Relaxed surfaces of Ti2CN (R-3m)

Miller indices refer to the conventional cell with roughly a = 3.0 Å, c = 14.8 Å. A slab's termination, or an adsorbate's site, needn't be the most stable one. Unless it was free, the lattice is the bulk crystal's, which may come from another functional.

A (10-14) slab (7 C, 7 N and 14 Ti atoms), relaxed in r2SCAN:
28
Lattice="3.0225 0 0 0 6.0581 0 0 0 27.5505" pbc="T T F"
C 1.511 4.536 7.32
Ti 0 0.004 7.448
N 1.511 1.523 7.359
Ti 0 3.035 7.48
Ti 1.511 1.495 9.524
N 0 3.031 9.467
Ti 1.511 4.562 9.523
C 0 6.055 9.48
Ti 0 0.004 11.622
C 1.511 1.509 11.647
Ti 0 3.01 11.636
N 1.511 4.536 11.644
Ti 1.511 1.509 13.764
C 0 3.016 13.775
Ti 1.511 4.523 13.786
N 0 6.045 13.775
N 1.511 1.496 15.907
Ti 0 3.022 15.915
C 1.511 4.523 15.904
Ti 0 6.028 15.928
Ti 1.511 1.47 18.027
Ti 1.511 4.537 18.027
N 0 3.001 18.084
C 0 6.035 18.07
Ti 0 2.997 20.07
Ti 0 6.028 20.103
C 1.511 1.496 20.23
N 1.511 4.509 20.192
